Relaxed structures: F-43m BAs(110) on Fd-3m ZnGa2O4(110)

3 cells of BAs(110) on 1 of ZnGa2O4(110), with [1-1-2] along [1-10]; the film is strained by +0.5% and +0.5% in the plane and +0.0% along its normal. The learned potential PET-MAD placed the film on the substrate, for up to three pairs of terminations. DFT then relaxed up to 6 Å on each side of the interface, with the rest of the substrate held and the rest of the film rigid, and the same atoms of each slab alone.

The strained slab of F-43m BAs(110) alone (42 As and 42 B atoms), relaxed in r2SCAN+rVV10:
84
Lattice="5.8848 0 0 0 8.3223 0 0 0 35.84" pbc="T T F"
As 5.621 1.452 6.795
As 3.659 4.225 6.796
As 1.698 7 6.795
B 1.532 0.641 7.328
B 5.455 3.415 7.328
B 3.493 6.189 7.329
B 4.704 0.803 8.626
As 2.766 1.513 8.633
B 2.742 3.577 8.626
As 0.805 4.288 8.633
B 0.781 6.351 8.626
As 4.728 7.062 8.633
B 1.754 0.798 10.333
As 5.684 1.497 10.314
B 5.678 3.572 10.332
As 3.723 4.271 10.314
B 3.716 6.346 10.332
As 1.762 7.045 10.314
B 4.705 0.805 12.007
As 2.746 1.499 12.007
B 2.743 3.579 12.007
As 0.784 4.273 12.007
B 0.782 6.353 12.007
As 4.707 7.047 12.007
B 1.762 0.805 13.697
As 5.688 1.499 13.697
B 5.685 3.579 13.697
As 3.726 4.273 13.697
B 3.724 6.353 13.697
As 1.765 7.047 13.697
B 4.705 0.805 15.387
As 2.746 1.499 15.386
B 2.743 3.579 15.387
As 0.784 4.273 15.386
B 0.782 6.353 15.387
As 4.707 7.047 15.386
B 1.762 0.805 17.077
As 5.688 1.499 17.076
B 5.685 3.579 17.077
As 3.726 4.273 17.076
B 3.724 6.353 17.077
As 1.765 7.047 17.076
B 4.705 0.805 18.767
As 2.746 1.499 18.766
B 2.743 3.579 18.767
As 0.784 4.273 18.766
B 0.782 6.353 18.767
As 4.707 7.047 18.766
B 1.762 0.805 20.456
As 5.688 1.499 20.456
B 5.685 3.579 20.456
As 3.726 4.273 20.456
B 3.724 6.353 20.456
As 1.765 7.047 20.456
B 4.705 0.805 22.146
As 2.746 1.499 22.145
B 2.743 3.579 22.146
As 0.784 4.273 22.145
B 0.782 6.353 22.146
As 4.707 7.047 22.145
B 1.762 0.805 23.836
As 5.688 1.499 23.835
B 5.685 3.579 23.836
As 3.726 4.273 23.835
B 3.724 6.353 23.836
As 1.765 7.047 23.835
B 4.702 0.798 25.508
As 2.743 1.492 25.521
B 2.74 3.572 25.508
As 0.782 4.266 25.521
B 0.779 6.346 25.508
As 4.705 7.04 25.521
B 1.764 0.801 27.22
As 5.713 1.511 27.21
B 5.687 3.575 27.22
As 3.752 4.285 27.21
B 3.725 6.349 27.22
As 1.79 7.059 27.21
B 4.484 0.647 28.516
B 2.522 3.421 28.516
B 0.561 6.195 28.516
As 2.69 1.457 29.037
As 0.729 4.231 29.037
As 4.652 7.005 29.037
